Relaxed surfaces of I2Zn2S (P3m1)

Miller indices refer to the conventional cell with roughly a = 4.0 Å, c = 10.4 Å. A slab's termination, or an adsorbate's site, needn't be the most stable one. Unless it was free, the lattice is the bulk crystal's, which may come from another functional.

A (10-13) slab (36 I, 18 S and 36 Zn atoms), relaxed in r2SCAN+rVV10 with the first 60 atoms held:
90
Lattice="12.07 0 0 6.035 14.4068 0 0 0 32.8256" pbc="T T F"
I 4.023 5.144 11.936
I 8.047 5.144 11.936
I 12.07 5.144 11.936
Zn 8.047 11.559 11.922
Zn 12.07 11.559 11.922
Zn 16.093 11.559 11.922
S 4.023 1.202 12.716
S 8.047 1.202 12.716
S 12.07 1.202 12.716
Zn 4.023 3.438 13.734
Zn 8.047 3.438 13.734
Zn 12.07 3.438 13.734
I 6.035 11.477 13.697
I 10.058 11.477 13.697
I 14.082 11.477 13.697
I 6.035 7.672 14.333
I 10.058 7.672 14.333
I 14.082 7.672 14.333
Zn 6.035 14.087 14.32
Zn 10.058 14.087 14.32
Zn 14.082 14.087 14.32
S 2.012 3.73 15.114
S 6.035 3.73 15.114
S 10.058 3.73 15.114
Zn 6.035 5.966 16.131
Zn 10.058 5.966 16.131
Zn 14.082 5.966 16.131
I 8.047 14.005 16.095
I 12.07 14.005 16.095
I 16.093 14.005 16.095
Zn 2.012 2.209 16.718
Zn 6.035 2.209 16.718
Zn 10.058 2.209 16.718
I 8.047 10.2 16.731
I 12.07 10.2 16.731
I 16.093 10.2 16.731
S 4.023 6.258 17.511
S 8.047 6.258 17.511
S 12.07 6.258 17.511
I 4.023 2.126 18.492
I 8.047 2.126 18.492
I 12.07 2.126 18.492
Zn 4.023 8.495 18.529
Zn 8.047 8.495 18.529
Zn 12.07 8.495 18.529
Zn 4.023 4.737 19.116
Zn 8.047 4.737 19.116
Zn 12.07 4.737 19.116
I 6.035 12.728 19.129
I 10.058 12.728 19.129
I 14.082 12.728 19.129
S 6.035 8.786 19.909
S 10.058 8.786 19.909
S 14.082 8.786 19.909
I 2.012 4.655 20.89
I 6.035 4.655 20.89
I 10.058 4.655 20.89
Zn 6.035 11.023 20.927
Zn 10.058 11.023 20.927
Zn 14.082 11.023 20.927
I 6.174 13.317 6.888
I 10.198 13.317 6.888
I 14.221 13.317 6.888
Zn 8.228 13.975 8.419
Zn 12.252 13.975 8.419
Zn 16.275 13.975 8.419
I 2.223 2.071 9.24
I 6.246 2.071 9.24
I 10.269 2.071 9.24
S 7.549 13.096 10.478
S 11.573 13.096 10.478
S 15.596 13.096 10.478
Zn 2.016 0.748 11.468
Zn 6.04 0.748 11.468
Zn 10.063 0.748 11.468
Zn 6.034 7.43 21.64
Zn 10.058 7.43 21.64
Zn 14.081 7.43 21.64
S 8.047 11.217 22.115
S 12.07 11.217 22.115
S 16.093 11.217 22.115
I 4.023 7.216 23.344
I 8.046 7.216 23.344
I 12.07 7.216 23.344
Zn 8.047 10.251 24.049
Zn 12.07 10.251 24.049
Zn 16.093 10.251 24.049
I 6.035 10.073 25.702
I 10.058 10.073 25.702
I 14.082 10.073 25.702
